Relaxed point defects in Ca3Si2O7 (P21/c)

Each is one defect in a periodic cell, named by the atoms that it adds and removes. Nearby atoms may have rearranged, and its site needn't be the most stable one. Unless it was free, the lattice is the bulk crystal's, which may come from another functional.

Hg in place of one Si atom (Ca24HgO56Si15, charge +3, atomic moments summing to 0.8 μB), loosely relaxed in r2SCAN:
96
Lattice="5.2063 0 -9.1866 7.8582 -8.89 0.0058 -7.8582 -8.89 -0.0058" pbc="T T T"
Ca 7.425 -4.001 -9.084
Ca 7.264 -12.768 -9.028
O 5.264 -14.893 -8.509
O 8.349 -7.964 -8.45
O 5.73 -5.866 -8.48
Si 4.672 -2.525 -8.465
O 0.447 -7.887 -8.416
O 4.498 -0.92 -8.368
O 3.246 -3.232 -8.216
Si 4.66 -11.466 -8.115
O 4.563 -9.855 -7.98
O 9.002 -5.355 -7.882
O 3.205 -12.078 -7.808
Ca 10.153 -9.5 -7.805
O 0.969 -5.232 -7.788
Ca 2.111 -9.73 -7.714
Ca -1.847 -8.297 -7.687
Ca 6.041 -8.175 -7.713
O 0.372 -11.235 -7.604
O 8.249 -10.878 -7.409
Si 0.674 -6.754 -7.294
Si 8.614 -6.819 -7.348
O 5.722 -3.05 -7.289
O 5.786 -12.2 -7.068
Si -0.807 -11.269 -6.503
O 7.668 -10.083 -6.5
O 9.87 -7.517 -6.482
O 2.001 -7.381 -6.495
Ca 2.083 -3.66 -6.368
O 7.409 -6.822 -6.26
Ca 1.796 -12.71 -6.161
O -0.521 -6.846 -6.223
Ca 5.525 -14.427 -6.145
Ca 5.727 -5.247 -6.103
O 4.584 -7.517 -6.038
O -1.148 -9.803 -5.925
O -3.31 -7.707 -5.89
O 3.308 -14.315 -5.453
Si 3.21 -6.843 -5.515
O 3.366 -5.242 -5.522
Si 3.167 -15.926 -5.405
O -0.494 -12.448 -5.445
O 2.68 -1.506 -5.396
O 2.352 -10.222 -5.269
Hg 6.143 -11.552 -5.09
Ca 0.376 -8.382 -4.674
O 0.557 -3.803 -4.701
Ca -2.931 -9.497 -4.535
Ca 4.472 -9.085 -4.461
Ca 8.265 -7.927 -4.467
O 2.879 -7.404 -4.005
Si 2.004 -1.729 -3.954
O 2.642 -16.367 -3.925
O 1.845 -12.406 -3.77
Si 1.963 -10.805 -3.798
O 5.675 -5.363 -3.801
O -1.968 -5.335 -3.785
O 1.729 -3.417 -3.824
O 8.463 -9.961 -3.574
O -1.455 -8.026 -3.251
O 6.26 -7.994 -3.272
Ca -0.486 -12.547 -3.179
O 0.636 -10.142 -3.196
Ca 3.242 -14.026 -3.07
Ca 3.382 -5.082 -3.097
O 5.763 -11.148 -3.023
O -2.197 -11.058 -2.918
O -4.726 -10.355 -2.784
O 3.253 -10.298 -2.836
Si -1.934 -6.58 -2.742
Si 5.907 -6.516 -2.701
Ca -0.222 -4.034 -2.623
Si 4.466 -11.026 -1.953
O -0.66 -14.738 -1.868
Si -3.434 -11.005 -1.878
O -3.284 -6.585 -1.858
O 1.622 -5.494 -1.69
Ca 7.162 -9.574 -1.638
O 4.681 -6.514 -1.646
Ca -0.759 -9.614 -1.477
Ca -4.836 -8.156 -1.488
Ca 3.074 -8.13 -1.5
O -0.895 -5.996 -1.523
O 3.985 -12.439 -1.371
O 1.88 -14.494 -1.284
O -3.858 -12.464 -1.344
O 0.734 -16.86 -1.004
O 4.848 -9.839 -0.944
O 0.784 -7.966 -0.914
Si 0.545 -15.263 -0.832
O -3.127 -9.819 -0.828
Si 0.571 -6.369 -0.825
O 0.131 -2.872 -0.723
O -0.044 -11.857 -0.439
Ca -2.607 -5.097 -0.172
Ca -2.237 -13.826 -0.074
